Relaxed structures from a DFT study of these cases:
- an O vacancy near the interface of amorphous Al2O3 on amorphous InGa3Zn2O8
- an O vacancy with added 2 H near the interface of amorphous Al2O3 on amorphous InGa3Zn2O8

They can include metastable forms and reference structures, such as a clean host or a free molecule. Learned potentials proposed many of the starting structures, and made any amorphous part.

A periodic cell (Al52Ga30H2In10O157Zn20, charge +2), relaxed in r2SCAN:
271
Lattice="11 0 0 0 11 0 0 0 25.3497" pbc="T T T"
Ga 8.359 3.901 0.241
O 7.862 9.379 0.232
O 0.279 9.904 0.295
In 2.516 3.899 0.445
Zn 7.553 0.329 0.721
Zn 3.603 0.673 0.687
O 5.593 7.188 0.713
Ga 9.581 9.091 0.936
Ga 5.538 5.228 0.972
Ga 3.442 7.338 1.006
O 5.79 3.19 1.218
O 3.681 5.463 1.177
O 8.946 5.461 1.161
O 1.516 7.723 1.208
In 10.981 6.188 1.258
O 8.98 2.817 1.619
O 2.988 2.284 1.683
Zn 10.925 2.869 1.702
O 3.29 10.096 1.73
O 0.364 0.987 1.779
Zn 1.44 9.7 1.907
O 8.975 10.556 2.141
O 6.255 0.347 2.187
O 0.782 4.461 2.343
O 9.859 7.793 2.339
Ga 6.027 2.091 2.631
O 6.004 5.503 2.81
Zn 8.294 6.402 2.759
O 3.934 7.816 2.789
O 7.25 7.991 3.114
Ga 10.277 0.384 3.16
Zn 8.682 3.68 3.274
Ga 5.618 7.274 3.352
Ga 3.858 9.857 3.445
Ga 2.805 2.002 3.46
In 7.276 10.008 3.462
O 0.362 9.829 3.603
O 4.63 2.534 3.875
O 7.271 2.456 3.948
Zn 4.756 4.565 3.895
O 0.933 6.709 3.909
Ga 10.703 8.071 3.967
O 2.877 0.337 4.142
Ga 1.259 4.802 4.093
O 9.999 1.854 4.295
O 8.727 5.245 4.309
Zn 2.788 7.127 4.306
O 5.413 9.767 4.413
O 1.748 2.934 4.605
O 3.101 5.205 4.701
O 8.634 10.685 4.928
O 2.941 8.896 5.047
Zn 1.594 10.325 5.094
Ga 8.296 1.529 5.214
O 5.163 7.21 5.181
Ga 5.451 2.442 5.574
O 5.883 4.244 5.627
O 10.085 8.037 5.68
O 0.523 4.691 5.849
Zn 10.707 2.892 5.856
Ga 4.609 8.845 5.966
O 6.638 1.163 6.137
In 7.812 4.97 6.193
Zn 4.802 5.824 6.407
O 8.746 2.873 6.514
In 2.433 3.868 6.551
Zn 10.746 6.322 6.58
In 9.102 9.581 6.677
O 0.619 10.355 6.709
O 4.021 2.416 6.777
O 4.526 10.422 7.024
O 7.081 9.157 7.191
Ga 6.308 10.81 7.379
O 0.933 2.44 7.46
O 9.191 5.736 7.486
O 1.271 7.077 7.537
Zn 1.703 0.652 7.603
O 6.33 5.952 7.644
O 3.638 5.089 7.784
O 4.229 8.013 7.783
Ga 0.864 8.803 7.753
O 8.834 0.258 8.027
Ga 4.463 1.905 8.488
In 8.015 2.197 8.472
Zn 2.876 6.742 8.622
O 10.136 8.966 8.551
O 6.124 1.128 8.733
In 6.215 7.796 8.699
Ga 3.886 9.738 8.709
O 3.147 0.728 8.906
O 2.063 9.467 8.934
Ga 5.463 4.806 8.962
Ga 0.32 2.662 9.225
O 7.13 3.965 9.181
Zn 8.806 5.098 9.225
O 9.606 3.178 9.595
O 4.502 3.278 9.71
O 5.506 9.624 9.659
Ga 9.593 10.794 9.698
O 1.581 3.878 9.817
O 7.907 7.29 9.834
O 0.162 0.858 9.853
O 5.025 6.271 10.017
Ga 9.65 7.853 9.952
Zn 1.853 0.006 10.299
O 10.244 6.182 10.403
Zn 6.29 0.165 10.622
O 8.213 0.838 10.555
O 2.347 6.962 10.675
Ga 3.055 3.271 10.822
O 9.824 9.411 11.045
In 0.977 5.364 11.202
O 2.977 9.843 11.322
O 2.369 1.708 11.515
Zn 7.451 6.635 11.552
In 9.116 2.372 11.653
H 9.354 5.394 11.722
Ga 4.168 6.453 11.657
O 5.255 1.014 12.008
O 3.238 4.734 11.993
O 8.506 5.001 12.029
Ga 2.155 8.39 11.951
O 10.916 3.413 12.105
Zn 3.6 0.23 12.501
O 5.844 6.966 12.465
Ga 0.968 1.527 12.77
Ga 9.792 9.063 12.892
O 10.14 1.05 13.044
O 8.394 7.849 12.972
O 0.576 8.291 12.988
O 7.522 2.801 13.108
O 3.367 7.496 13.051
Ga 5.672 2.365 13.176
O 0.63 5.604 13.277
O 1.863 0.026 13.505
Ga 6.646 8.303 13.519
Al 8.188 4.336 13.644
Zn 4.075 4.07 13.653
O 6.589 10.078 13.674
Al 0.222 4.002 13.841
O 1.398 2.72 14.059
Al 0.735 7.032 14.254
O 9.605 3.923 14.571
O 9.758 9.887 14.56
O 7.519 5.586 14.693
Ga 9.698 0.736 14.835
Al 3.722 7.513 14.848
O 5.523 1.448 15.008
O 4.233 5.672 14.967
O 5.808 7.63 15.101
O 3.426 9.331 15.093
Al 2.079 10.503 15.149
Al 6.489 10.945 15.158
O 2.095 6.799 15.303
O 10.383 7.24 15.337
Al 5.905 5.846 15.503
O 3.22 3.484 15.588
H 6.607 3.325 15.745
Al 8.806 6.508 15.706
O 8.078 0.509 15.81
Al 1.547 2.521 15.851
O 0.797 4.29 15.853
Al 2.521 5.144 15.884
O 2.494 1.002 16.029
O 10.669 1.869 16.015
Al 4.565 2.484 16.087
O 8.32 8.167 16.146
Al 10.065 8.909 16.074
O 0.77 9.695 16.078
O 5.966 3.914 16.197
Al 9.933 3.599 16.404
O 5.828 9.862 16.415
Al 6.634 8.252 16.709
Al 4.164 9.405 16.724
O 8.161 2.904 16.946
O 9.063 5.193 16.862
O 4.113 7.674 16.982
O 6.676 6.229 17.122
Al 7.437 4.484 17.377
Al 8.027 1.228 17.468
O 2.663 5.319 17.622
O 4.403 1.97 17.706
O 3.012 10.223 17.662
O 1.653 2.59 17.787
Al 1.282 9.637 17.804
Al 2.784 1.037 17.989
O 10.283 9.109 18.073
O 10.403 3.487 18.212
Al 2.974 6.993 18.161
O 1.503 7.962 18.244
O 6.622 0.6 18.314
O 9.454 0.807 18.433
Al 1.32 4.348 18.41
O 6.882 8.492 18.437
Al 0.014 1.814 18.517
O 1.014 0.236 18.572
O 0.224 5.731 18.596
Al 9.582 5.061 19.013
Al 7.342 6.824 18.959
Al 10.863 7.432 18.977
O 7.638 4.793 19.087
O 9.093 6.871 19.067
Al 5.251 1.554 19.245
Al 9.557 10.254 19.328
Al 6.461 10.044 19.41
O 4.799 9.351 19.635
O 3.503 0.942 19.707
O 3.565 6.794 19.788
O 6.083 2.91 20.142
O 1.99 4.253 20.107
O 6.049 6.42 20.093
O 0.566 1.92 20.236
O 8.068 10.051 20.192
Al 1.079 0.173 20.487
O 5.837 0.453 20.622
Al 6.215 4.69 20.58
Al 5 7.831 20.641
O 2.176 9.746 20.572
O 9.894 4.709 20.715
O 0.279 7.496 20.694
Al 3.862 10.447 20.699
O 10.534 10.341 20.759
Al 3.044 5.507 20.86
Al 1.393 3.03 21.277
O 4.464 4.589 21.403
Al 6.683 1.8 21.512
Al 0.148 5.833 21.594
Al 1.815 8.168 21.554
O 6.363 8.605 21.551
O 3.687 8.242 21.88
Al 7.715 9.585 21.884
O 8.357 2.357 21.982
O 1.906 6.275 21.957
O 7.278 4.888 22.051
Al 8.958 4.218 22.176
O 1.102 0.421 22.271
O 2.775 2.448 22.27
O 0.522 4.001 22.425
O 4.01 10.937 22.487
Al 10.716 10.193 22.601
Al 4.218 3.385 22.686
O 9.195 9.066 22.718
O 7.204 0.122 22.834
O 9.864 6.038 22.801
O 5.713 2.456 22.853
O 0.91 8.849 23.047
Al 2.575 0.824 23.061
O 5.077 6.404 23.384
Al 8.553 1.388 23.484
Al 6.649 5.779 23.463
Al 4.285 7.922 23.489
Al 5.471 10.818 23.533
Al 9.32 7.486 23.569
O 10.043 0.485 23.884
O 9.329 3.75 23.958
Al 0.093 3.97 24.1
O 7.649 7.127 24.051
O 5.472 9.149 24.127
O 4.109 3.494 24.442
O 2.959 8.021 24.644
O 2.158 0.546 24.71
Al 5.763 2.602 24.785
O 6.691 4.588 24.838
Al 1.132 8.399 24.797
O 5.177 0.869 24.912
O 7.585 1.923 24.879
O 0.972 5.175 25.019
O 10.342 7.714 25.004
O 0.571 2.599 25.104
Al 6.648 8.208 25.079
Al 0.454 0.755 25.254

A periodic cell (Al52Ga30H2In10O157Zn20, charge +4), relaxed in HSE06:
271
Lattice="11 0 0 0 11 0 0 0 25.3497" pbc="T T T"
Ga 8.29 3.916 0.21
O 7.833 9.383 0.217
In 2.542 3.838 0.34
O 0.284 9.895 0.273
O 5.499 7.102 0.407
Zn 7.375 0.31 0.618
Zn 3.66 0.65 0.699
Ga 5.52 5.21 0.938
Ga 9.556 9.113 0.925
Ga 3.418 7.261 0.989
O 3.66 5.398 1.109
O 8.867 5.491 1.06
O 5.859 3.224 1.166
In 10.928 6.181 1.24
O 1.502 7.691 1.197
O 9.001 2.856 1.556
Zn 10.933 2.889 1.601
O 0.375 1.016 1.722
O 3.011 2.289 1.663
O 3.292 10.12 1.798
Zn 1.459 9.645 1.873
O 8.952 10.539 2.149
O 6.237 0.383 2.225
O 0.644 4.488 2.346
O 9.807 7.792 2.306
Ga 6.016 2.143 2.619
Zn 8.22 6.417 2.681
O 3.937 7.753 2.744
O 5.939 5.538 2.775
O 7.158 8.01 2.985
Ga 10.278 0.407 3.065
Zn 8.699 3.682 3.217
Ga 2.782 2.013 3.437
Ga 5.582 7.283 3.441
In 7.261 9.998 3.441
O 0.335 9.838 3.536
Ga 3.868 9.894 3.497
O 4.601 2.585 3.85
O 7.263 2.52 3.913
Zn 4.7 4.626 3.919
O 0.836 6.727 3.905
Ga 10.624 8.098 3.936
Ga 1.158 4.811 4.066
O 2.919 0.383 4.215
O 8.644 5.262 4.232
Zn 2.702 7.112 4.22
O 9.938 1.784 4.272
O 5.418 9.656 4.446
O 1.69 2.924 4.571
O 2.995 5.203 4.635
O 2.938 8.864 4.979
Zn 1.553 10.275 4.996
O 8.474 10.67 5.024
Ga 8.206 1.519 5.156
O 5.171 7.111 5.255
Ga 5.294 2.443 5.581
O 10.017 8.137 5.643
O 5.79 4.221 5.7
Zn 10.706 2.784 5.808
O 0.378 4.652 5.789
Ga 4.539 8.737 5.985
O 6.5 1.167 6.064
In 7.766 4.899 6.081
O 8.663 2.827 6.48
In 2.305 3.939 6.497
Zn 10.648 6.353 6.504
Zn 4.779 5.797 6.604
In 9.001 9.591 6.748
O 0.844 10.451 6.722
O 3.842 2.293 6.782
O 4.372 10.375 7.018
Zn 2.15 0.787 7.241
O 1.241 7.114 7.309
O 7.011 9.198 7.308
Ga 6.155 10.805 7.259
O 0.956 2.379 7.409
O 9.058 5.75 7.379
Ga 0.84 8.828 7.622
O 3.408 5.1 7.738
O 6.316 5.845 7.839
O 4.255 7.938 7.8
O 8.967 0.282 8.189
In 8.035 2.172 8.422
O 10.121 8.866 8.415
Ga 4.431 1.888 8.499
Zn 2.677 6.712 8.584
O 6.108 1.114 8.658
Ga 3.852 9.647 8.719
In 6.18 7.769 8.83
O 2.068 9.253 8.914
O 3.116 0.72 9.008
Zn 8.907 5.044 9.129
Ga 0.394 2.553 9.167
Ga 5.71 4.777 9.245
O 9.693 3.123 9.452
O 7.297 3.868 9.486
O 4.56 3.299 9.652
O 5.413 9.604 9.705
O 1.581 3.838 9.785
Ga 9.529 7.907 9.848
Ga 9.561 10.982 9.923
O 7.777 7.463 10.128
Zn 1.677 10.724 10.107
O 0.212 0.935 10.203
O 5.058 6.23 10.179
O 10.134 6.222 10.162
Zn 6.246 0.165 10.521
O 2.104 6.8 10.597
O 8.132 0.968 10.68
Ga 3.08 3.346 10.711
O 9.91 9.451 10.988
In 0.703 5.33 11.066
O 2.822 9.754 11.298
In 8.884 2.752 11.523
Zn 7.678 6.509 11.843
Ga 2.179 8.17 11.83
O 2.587 2 11.896
O 10.974 3.379 11.911
Ga 4.408 6.119 11.874
O 5.263 0.825 12.091
O 3.408 4.559 12.075
O 8.567 4.741 12.208
Zn 3.452 0.219 12.283
Ga 0.785 1.599 12.594
O 6.003 5.937 12.787
Ga 9.949 9.105 12.821
O 3.561 7.455 12.879
O 8.356 8.116 13
O 0.637 8.246 13.038
O 9.954 1.365 13.063
O 0.528 5.601 13.226
O 1.525 0.012 13.284
O 7.362 2.697 13.445
Ga 6.249 1.266 13.523
Zn 3.053 3.393 13.513
Al 10.997 4.001 13.574
Al 8.126 4.246 13.814
O 1.245 2.851 14.06
Al 0.575 6.966 14.309
Ga 7.344 8.922 14.297
O 6.789 10.649 14.275
Al 5.935 6.12 14.516
O 9.727 9.992 14.452
O 9.651 3.924 14.646
Al 3.642 7.528 14.671
Ga 9.673 0.879 14.818
O 7.611 5.612 14.823
O 5.869 7.852 14.919
Al 1.847 10.383 14.866
O 4.286 5.838 15.034
O 3.271 9.29 15.018
O 5.356 1.505 15.242
O 2.062 6.783 15.193
H 3.38 1.063 15.323
O 10.243 7.339 15.408
O 2.443 0.974 15.543
O 3.282 3.473 15.497
Al 1.485 2.552 15.885
Al 2.695 5.228 15.887
O 10.742 1.9 16.035
H 6.714 3.26 16.003
Al 8.63 6.643 15.993
O 8.148 8.446 16.011
Al 9.992 9.049 16.037
O 0.682 9.774 16.039
Al 6.513 0.278 16.061
O 8.323 0.555 16.064
O 0.955 4.311 16.203
Al 4.686 2.763 16.325
Al 10.057 3.707 16.442
O 6.061 3.889 16.377
O 5.686 9.847 16.588
Al 4.013 9.462 16.656
O 8.333 3.077 16.876
Al 6.252 8.118 16.888
O 9.22 5.284 16.955
O 7.002 6.42 17.137
O 4.284 7.782 17.099
Al 7.497 4.628 17.32
O 2.911 10.409 17.517
Al 8.251 1.497 17.569
O 2.831 5.392 17.625
O 6.572 1.077 17.768
O 4.241 2.051 17.815
O 1.7 2.442 17.765
Al 1.228 9.692 17.771
O 10.315 9.171 18.062
Al 1.353 4.406 18.243
O 1.602 8.033 18.209
Al 2.783 1.046 18.293
O 10.514 3.515 18.261
Al 3.095 7.054 18.252
O 6.863 8.469 18.512
O 9.491 0.926 18.633
Al 0.075 1.849 18.607
O 0.315 5.795 18.586
O 0.988 0.216 18.675
Al 9.655 5.119 18.961
Al 7.417 6.83 18.994
Al 10.931 7.468 18.973
O 7.684 4.807 19.06
O 9.166 6.924 19.053
Al 5.353 1.516 19.173
Al 9.597 10.286 19.372
O 4.714 9.171 19.749
O 3.624 0.783 19.824
Al 6.426 9.646 19.802
O 3.596 6.765 19.893
O 2.012 4.226 20.015
O 6.148 2.856 20.129
O 6.105 6.383 20.106
O 8.156 9.924 20.193
O 6.144 0.401 20.323
O 0.634 1.898 20.3
Al 6.274 4.631 20.52
Al 1.035 0.144 20.573
O 2.045 9.677 20.551
O 9.921 4.762 20.675
O 0.273 7.489 20.706
Al 3.046 5.428 20.848
Al 3.734 10.19 20.795
Al 5.005 7.639 20.889
O 10.487 10.38 20.861
Al 1.44 3.068 21.247
O 4.483 4.509 21.359
O 6.435 8.711 21.434
Al 6.807 1.681 21.471
Al 0.16 5.826 21.577
Al 1.768 8.138 21.583
O 8.436 2.386 21.922
O 1.925 6.252 21.939
O 3.61 8.43 21.932
Al 7.829 9.635 21.927
O 7.301 4.87 22.012
Al 8.979 4.238 22.101
O 2.773 2.429 22.246
O 1.147 0.349 22.337
O 0.546 4.022 22.385
O 4.066 10.976 22.453
Al 4.275 3.274 22.592
O 7.185 0.139 22.722
Al 10.726 10.192 22.679
O 5.745 2.332 22.788
O 9.88 5.97 22.836
O 5.167 6.663 22.81
O 9.229 9.063 22.808
Al 2.62 0.822 23.059
O 0.884 8.799 23.073
Al 6.607 5.83 23.336
Al 8.799 1.739 23.548
Al 4.269 8.011 23.506
Al 5.527 10.886 23.477
Al 9.334 7.447 23.579
O 10.097 0.563 23.912
O 9.361 3.603 23.911
O 7.628 7.142 23.964
Al 0.122 3.996 24.057
O 5.495 9.201 24.076
O 4.15 3.457 24.349
O 2.951 7.974 24.646
O 2.23 0.542 24.717
Al 5.799 2.612 24.718
O 6.629 4.622 24.712
O 7.598 1.98 24.84
Al 1.113 8.36 24.806
O 5.273 0.853 24.939
O 0.662 2.616 25.036
O 0.964 5.171 25.023
O 10.325 7.697 25.019
Al 6.65 8.219 25.013
Al 0.515 0.754 25.228

A periodic cell (Al52Ga30H2In10O157Zn20, charge +4), relaxed in HSE06:
271
Lattice="11 0 0 0 11 0 0 0 25.3497" pbc="T T T"
Ga 8.286 3.91 0.204
O 7.845 9.373 0.204
In 2.551 3.838 0.342
O 0.289 9.885 0.274
O 5.497 7.107 0.386
Zn 7.422 0.309 0.614
Zn 3.659 0.64 0.7
Ga 5.532 5.225 0.922
Ga 9.566 9.1 0.913
O 8.864 5.49 1.032
Ga 3.415 7.261 0.998
O 3.67 5.397 1.115
O 5.887 3.237 1.16
In 10.924 6.175 1.22
O 1.502 7.682 1.195
O 9.008 2.845 1.542
Zn 10.946 2.885 1.61
O 0.386 1.01 1.718
O 3.029 2.289 1.661
O 3.295 10.106 1.792
Zn 1.461 9.632 1.88
O 8.962 10.539 2.122
O 6.254 0.39 2.196
O 0.644 4.5 2.342
O 9.816 7.783 2.294
Ga 6.024 2.142 2.601
Zn 8.216 6.407 2.656
O 5.959 5.564 2.76
O 3.941 7.755 2.753
O 7.174 8.01 2.987
Ga 10.291 0.387 3.055
Zn 8.714 3.644 3.212
Ga 2.801 2.016 3.44
In 7.263 10.003 3.414
Ga 5.591 7.306 3.455
O 0.339 9.826 3.544
Ga 3.861 9.897 3.499
O 4.625 2.596 3.838
O 7.252 2.501 3.933
Zn 4.708 4.636 3.874
O 0.864 6.751 3.929
Ga 10.618 8.09 3.934
Ga 1.177 4.841 4.055
O 2.891 0.377 4.194
O 9.949 1.788 4.234
O 8.707 5.249 4.182
Zn 2.729 7.133 4.254
O 5.425 9.673 4.42
O 1.692 2.943 4.54
O 3.023 5.212 4.616
O 2.954 8.886 5.013
Zn 1.556 10.277 5.027
O 8.492 10.66 4.983
Ga 8.25 1.506 5.158
O 5.172 7.155 5.273
Ga 5.421 2.497 5.54
O 5.874 4.296 5.642
O 9.953 8.081 5.622
Zn 10.748 2.81 5.74
O 0.422 4.675 5.79
In 7.836 4.916 6.028
Ga 4.574 8.784 6.008
O 6.582 1.208 6.134
O 8.728 2.86 6.433
In 2.368 3.913 6.458
Zn 10.656 6.346 6.5
Zn 4.818 5.796 6.584
O 3.976 2.437 6.719
In 8.968 9.553 6.705
O 0.638 10.389 6.672
O 4.437 10.396 7.021
O 6.984 9.171 7.309
Ga 6.211 10.829 7.327
Zn 1.864 0.645 7.434
O 0.967 2.383 7.352
O 9.038 5.796 7.374
O 1.155 7.148 7.423
O 3.416 5.134 7.708
Ga 0.75 8.85 7.726
O 6.256 5.916 7.897
O 4.196 7.988 7.873
O 8.805 0.275 8.107
Ga 4.427 1.95 8.42
In 8.01 2.213 8.351
O 10.017 8.944 8.512
Zn 2.68 6.721 8.557
O 6.089 1.161 8.689
Ga 3.835 9.716 8.719
O 3.118 0.783 8.922
In 6.133 7.801 8.886
O 2.009 9.481 8.875
Ga 0.38 2.6 9.092
Zn 8.824 5.098 9.124
Ga 5.655 4.789 9.251
O 9.688 3.184 9.387
O 7.254 3.88 9.368
O 4.509 3.313 9.655
O 1.564 3.869 9.742
O 5.406 9.676 9.724
Ga 9.531 10.902 9.789
Ga 9.451 7.901 9.931
O 0.124 0.913 9.959
O 10.065 6.215 10.223
O 7.71 7.41 10.2
Zn 1.747 10.918 10.223
O 5.143 6.203 10.334
Zn 6.262 0.249 10.52
O 2.068 6.849 10.551
O 8.177 0.962 10.675
Ga 3.014 3.265 10.703
In 0.713 5.365 11.035
O 9.822 9.452 11.02
O 2.844 9.758 11.297
In 9.112 2.692 11.411
O 2.413 1.742 11.55
Ga 2.184 8.177 11.817
O 0.045 3.455 11.93
Zn 7.505 6.414 11.895
Ga 4.451 6.035 11.997
O 5.263 0.93 12.131
O 3.379 4.482 12.063
O 8.367 4.507 12.144
Zn 3.482 0.194 12.341
Ga 0.917 1.609 12.694
Ga 9.88 9.072 12.832
O 3.557 7.428 12.874
O 5.955 5.698 13.02
O 8.285 8.068 13.014
O 0.615 8.269 13.013
O 10.071 1.387 13.064
O 0.613 5.646 13.245
O 1.677 0.038 13.387
Ga 6.159 1.162 13.643
Al 0.136 4.035 13.606
Zn 3.219 3.832 13.767
Al 8.191 4.297 13.832
O 7.371 2.645 14.013
O 1.432 2.897 14.027
Al 0.604 7.028 14.319
Ga 7.221 8.774 14.323
O 6.723 10.545 14.319
O 9.768 9.996 14.446
O 9.729 3.938 14.595
Al 3.694 7.509 14.666
Ga 9.755 0.852 14.814
O 7.73 5.683 14.795
O 4.099 5.738 14.947
Al 5.896 5.783 14.851
H 7.509 2.533 14.979
O 5.775 7.671 14.996
Al 1.934 10.394 14.969
O 3.336 9.28 15.056
O 5.365 1.48 15.336
O 2.049 6.89 15.271
O 10.263 7.369 15.423
H 3.434 1.116 15.464
O 3.292 3.477 15.645
O 2.494 0.991 15.665
Al 1.565 2.584 15.901
O 8.335 0.564 16.02
O 10.804 1.921 15.988
Al 2.595 5.292 15.974
Al 8.667 6.661 16.01
O 8.137 8.455 15.999
Al 9.998 9.069 16.038
Al 6.524 0.222 16.126
O 0.95 4.336 16.141
O 0.699 9.797 16.068
O 5.964 4.253 16.17
Al 4.842 2.907 16.354
Al 10.076 3.715 16.411
O 5.695 9.793 16.63
Al 4.025 9.406 16.714
O 8.309 3.056 16.759
O 9.227 5.262 16.938
Al 6.248 8.078 16.927
O 7.039 6.435 17.115
Al 7.445 4.591 17.191
O 4.29 7.731 17.167
Al 8.274 1.509 17.536
O 2.934 10.386 17.547
O 2.791 5.402 17.697
O 6.621 1.031 17.798
O 4.325 2.111 17.815
O 1.723 2.491 17.796
Al 1.237 9.691 17.803
O 10.31 9.171 18.064
Al 2.835 1.079 18.249
O 10.5 3.493 18.229
O 1.592 8.028 18.24
Al 1.36 4.391 18.327
Al 3.084 7.055 18.316
O 6.875 8.439 18.537
O 9.509 0.922 18.598
Al 0.091 1.846 18.605
O 0.299 5.771 18.589
O 1.01 0.238 18.661
Al 9.622 5.092 18.922
O 7.652 4.769 18.971
Al 7.414 6.783 18.978
O 9.159 6.901 19.038
Al 10.918 7.449 18.977
Al 5.374 1.508 19.185
Al 9.593 10.289 19.364
O 3.646 0.791 19.794
O 4.72 9.155 19.753
Al 6.434 9.627 19.81
O 3.591 6.76 19.947
O 6.171 2.835 20.141
O 2.002 4.229 20.068
O 6.106 6.358 20.1
O 8.158 9.937 20.197
O 6.134 0.381 20.343
O 0.624 1.901 20.301
Al 6.279 4.609 20.503
O 2.056 9.68 20.539
Al 1.045 0.148 20.559
O 9.904 4.75 20.648
O 0.277 7.478 20.705
Al 3.747 10.195 20.783
O 10.499 10.378 20.844
Al 3.049 5.421 20.901
Al 5.018 7.622 20.912
Al 1.428 3.049 21.276
O 4.489 4.49 21.367
O 6.45 8.696 21.436
Al 6.817 1.663 21.481
Al 0.15 5.815 21.563
Al 1.774 8.136 21.585
O 8.447 2.373 21.922
O 3.609 8.437 21.942
Al 7.833 9.633 21.929
O 7.306 4.856 21.995
O 1.91 6.247 21.968
Al 8.987 4.228 22.092
O 1.15 0.355 22.324
O 2.77 2.425 22.264
O 0.51 4.007 22.385
O 4.069 10.98 22.442
Al 4.282 3.257 22.597
O 7.191 0.131 22.729
Al 10.733 10.193 22.667
O 5.75 2.317 22.792
O 9.866 5.963 22.815
O 5.167 6.667 22.789
O 9.24 9.061 22.798
Al 2.621 0.81 23.061
O 0.893 8.807 23.068
Al 6.611 5.825 23.313
Al 4.271 8.011 23.511
Al 5.526 10.893 23.476
Al 8.81 1.737 23.55
Al 9.335 7.441 23.564
O 10.105 0.558 23.91
O 9.36 3.597 23.914
O 7.626 7.143 23.943
Al 0.12 3.983 24.065
O 5.497 9.205 24.069
O 4.158 3.458 24.351
O 2.954 7.969 24.649
O 2.229 0.526 24.715
Al 5.803 2.607 24.718
O 6.629 4.625 24.694
O 7.6 1.971 24.835
Al 1.12 8.358 24.8
O 5.26 0.858 24.934
O 0.669 2.607 25.039
O 0.972 5.163 25.014
O 10.333 7.688 25.001
Al 6.655 8.22 24.997
Al 0.519 0.745 25.23
